Relaxed crystal structures

Mo4Fe4Si7 (I4/mmm), relaxed in r2SCAN:
{"group": "I4/mmm", "cell": {"a": 12.492, "c": 4.828}, "sites": [["Mo", "8h", 0.3671, 0.3671, 0], ["Mo", "8i", 0.1881, 0, 0], ["Fe", "16k", 0.1508, 0.6508, 0.25], ["Si", "4e", 0, 0, 0.2517], ["Si", "8h", 0.202, 0.202, 0], ["Si", "8i", 0.406, 0, 0], ["Si", "8j", 0.2134, 0.5, 0]]}

Lu3Fe2Si3 (Cmcm), relaxed in r2SCAN:
{"group": "Cmcm", "cell": {"a": 4.063, "b": 10.227, "c": 13.422}, "sites": [["Lu", "4c", 0, 0.133, 0.25], ["Lu", "8f", 0, 0.4181, 0.1131], ["Fe", "8f", 0, 0.2864, 0.5824], ["Si", "4c", 0, 0.8288, 0.25], ["Si", "8f", 0, 0.116, 0.039]]}

Fe2CuSn2 (Pmma), relaxed in r2SCAN:
{"group": "Pmma", "cell": {"a": 5.177, "b": 4.234, "c": 7.49}, "sites": [["Fe", "2a", 0, 0, 0], ["Fe", "2e", 0.25, 0, 0.3481], ["Cu", "2d", 0, 0.5, 0.5], ["Sn", "2e", 0.25, 0, 0.692], ["Sn", "2f", 0.25, 0.5, 0.1412]]}
